Relaxed point defects in V2Mo2C3 (C2/m)

Each is one defect in a periodic cell, named by the atoms that it adds and removes. Nearby atoms may have rearranged, and its site needn't be the most stable one. Unless it was free, the lattice is the bulk crystal's, which may come from another functional.

Nb in place of one V atom (C30Mo20NbV19), relaxed in r2SCAN:
70
Lattice="-9.7549 0 -0.0154 -4.0446 7.4287 -5.1137 -4.0446 -7.4287 -5.1137" pbc="T T T"
Nb -14.269 0.002 -9.586
C -15.66 -1.536 -8.985
C -10.711 0.002 -9.005
C -15.66 1.54 -8.984
Mo -11.996 -1.489 -8.346
Mo -7.181 0.002 -8.327
Mo -11.996 1.493 -8.346
Mo -14.736 -4.452 -7.018
Mo -9.86 -2.968 -7.008
Mo -14.745 -1.487 -7.002
Mo -9.857 0.002 -7.011
Mo -14.745 1.491 -7.002
Mo -9.86 2.972 -7.008
Mo -14.736 4.456 -7.018
C -11.16 -4.448 -6.354
C -11.158 -1.481 -6.356
C -11.158 1.485 -6.356
C -11.16 4.452 -6.354
C -6.281 -2.968 -6.348
C -6.284 0.002 -6.342
C -6.281 2.972 -6.348
V -12.47 -5.929 -5.697
V -7.568 -4.441 -5.684
V -12.458 -2.966 -5.696
V -7.581 -1.483 -5.682
V -12.454 0.002 -5.69
V -7.581 1.487 -5.682
V -12.458 2.97 -5.696
V -7.569 4.445 -5.684
V -12.47 5.933 -5.697
C -8.876 -5.889 -5.15
C -4.045 -4.447 -5.115
C -8.917 -2.964 -5.119
C -13.796 -1.479 -5.126
C -8.922 0.002 -5.123
C -13.796 1.483 -5.126
C -8.917 2.968 -5.119
C -4.045 4.451 -5.115
C -8.876 5.893 -5.15
V -5.377 -5.939 -4.551
V -10.262 -4.428 -4.555
V -10.261 -1.482 -4.558
V -10.261 1.486 -4.558
V -10.262 4.432 -4.555
V -5.377 5.943 -4.551
V -5.38 -2.969 -4.545
V -5.382 0.002 -4.547
V -5.38 2.973 -4.545
C -6.668 -4.446 -3.887
C -11.561 -2.962 -3.895
C -6.681 -1.484 -3.885
C -11.554 0.002 -3.895
C -6.681 1.488 -3.885
C -11.561 2.967 -3.895
C -6.668 4.45 -3.887
Mo -3.125 -4.431 -3.214
Mo -7.974 -2.968 -3.228
Mo -3.1 -1.481 -3.227
Mo -7.98 0.002 -3.235
Mo -3.1 1.485 -3.227
Mo -7.974 2.973 -3.228
Mo -3.125 4.436 -3.214
Mo -5.814 -1.494 -1.909
Mo -10.685 0.002 -1.907
Mo -5.814 1.498 -1.909
C -7.124 0.002 -1.271
C -2.225 -1.486 -1.239
C -2.225 1.49 -1.239
V -3.502 0.002 -0.587
C -9.753 0.002 -0.018

Nb in place of one Mo atom (C30Mo19NbV20), relaxed in r2SCAN:
70
Lattice="-9.7549 0 -0.0154 -4.0446 7.4287 -5.1137 -4.0446 -7.4287 -5.1137" pbc="T T T"
V -14.305 0 -9.675
C -15.597 -1.488 -9.009
C -10.732 0 -9.002
C -15.597 1.488 -9.009
Mo -12.027 -1.489 -8.348
Nb -7.189 0 -8.312
Mo -12.027 1.489 -8.348
Mo -14.738 -4.461 -7.02
Mo -9.861 -2.974 -7.009
Mo -14.728 -1.497 -7.014
Mo -9.887 0 -6.999
Mo -14.728 1.497 -7.014
Mo -9.861 2.974 -7.009
Mo -14.738 4.461 -7.02
C -11.158 -4.455 -6.355
C -11.164 -1.493 -6.355
C -11.164 1.493 -6.355
C -11.158 4.455 -6.355
C -6.282 -2.974 -6.348
C -6.256 0 -6.329
C -6.282 2.974 -6.348
V -12.459 -5.939 -5.702
V -7.584 -4.455 -5.686
V -12.461 -2.971 -5.694
V -7.576 -1.486 -5.673
V -12.459 0 -5.697
V -7.576 1.486 -5.673
V -12.461 2.971 -5.694
V -7.584 4.455 -5.686
V -12.459 5.939 -5.702
C -8.923 -5.94 -5.121
C -4.046 -4.457 -5.114
C -8.918 -2.968 -5.122
C -4.043 -1.487 -5.111
C -8.925 0 -5.121
C -4.043 1.487 -5.111
C -8.918 2.968 -5.122
C -4.046 4.457 -5.114
C -8.923 5.94 -5.121
V -5.391 -5.944 -4.565
V -10.263 -4.456 -4.553
V -10.26 -1.487 -4.557
V -10.26 1.487 -4.557
V -10.263 4.456 -4.553
V -5.391 5.944 -4.565
V -5.383 -2.976 -4.549
V -5.377 0 -4.539
V -5.383 2.976 -4.549
C -6.684 -4.456 -3.886
C -11.562 -2.968 -3.894
C -6.679 -1.487 -3.88
C -11.563 0 -3.904
C -6.679 1.487 -3.88
C -11.562 2.968 -3.894
C -6.684 4.456 -3.886
Mo -3.103 -4.45 -3.223
Mo -7.982 -2.971 -3.23
Mo -3.106 -1.479 -3.225
Mo -7.982 0 -3.23
Mo -3.106 1.479 -3.225
Mo -7.982 2.971 -3.23
Mo -3.103 4.45 -3.223
Mo -5.818 -1.487 -1.897
Mo -10.699 0 -1.916
Mo -5.818 1.487 -1.897
C -2.244 -1.485 -1.241
C -7.114 0 -1.246
C -2.244 1.485 -1.241
V -3.542 0 -0.575
C -9.76 0 -0.046

Nb in place of one C atom (C29Mo20NbV20), relaxed in r2SCAN:
70
Lattice="-9.7549 0 -0.0154 -4.0446 7.4287 -5.1137 -4.0446 -7.4287 -5.1137" pbc="T T T"
C -8.091 0 -10.188
V -14.331 0 -9.682
C -15.634 -1.478 -9.015
C -10.737 0 -9.027
C -15.634 1.478 -9.015
Mo -12.038 -1.496 -8.369
Mo -12.038 1.496 -8.369
Mo -7.177 0 -8.325
Mo -14.581 -1.703 -7.248
Mo -14.581 1.703 -7.248
Mo -9.916 -2.976 -7.067
Mo -9.916 2.976 -7.067
Mo -14.715 -4.459 -7.03
Mo -9.875 0 -7.045
Mo -14.715 4.459 -7.03
C -11.23 -4.43 -6.367
C -6.306 -2.987 -6.398
C -11.186 -1.484 -6.384
C -11.186 1.484 -6.384
C -6.306 2.987 -6.398
C -11.23 4.43 -6.367
V -7.766 -1.64 -5.768
V -7.766 1.64 -5.768
V -12.487 -5.933 -5.696
V -7.598 -4.469 -5.69
V -12.499 -2.96 -5.71
V -12.497 0 -5.689
V -12.499 2.96 -5.71
V -7.598 4.469 -5.69
V -12.487 5.933 -5.696
Nb -5.793 0 -5.645
C -8.936 0 -5.182
C -8.937 -5.953 -5.136
C -4.066 -4.442 -5.117
C -8.96 -3.009 -5.136
C -4.094 -1.425 -5.107
C -4.094 1.425 -5.107
C -8.96 3.009 -5.136
C -4.066 4.442 -5.117
C -8.937 5.953 -5.136
V -5.393 -5.93 -4.552
V -10.277 -4.424 -4.575
V -5.415 -2.92 -4.619
V -10.267 -1.489 -4.597
V -10.267 1.489 -4.597
V -5.415 2.92 -4.619
V -10.277 4.424 -4.575
V -5.393 5.93 -4.552
C -6.665 -1.441 -3.977
C -6.665 1.441 -3.977
C -6.701 -4.437 -3.912
C -11.541 -2.987 -3.928
C -11.5 0 -3.898
C -11.541 2.987 -3.928
C -6.701 4.437 -3.912
V -4.953 0 -3.574
Mo -7.967 0 -3.313
Mo -3.121 -4.458 -3.233
Mo -7.985 -2.952 -3.244
Mo -2.996 -1.499 -3.189
Mo -2.996 1.499 -3.189
Mo -7.985 2.952 -3.244
Mo -3.121 4.458 -3.233
Mo -10.668 0 -1.902
Mo -5.874 -1.504 -1.835
Mo -5.874 1.504 -1.835
C -2.227 -1.489 -1.23
C -7.177 0 -1.243
C -2.227 1.489 -1.23
V -3.548 0 -0.602
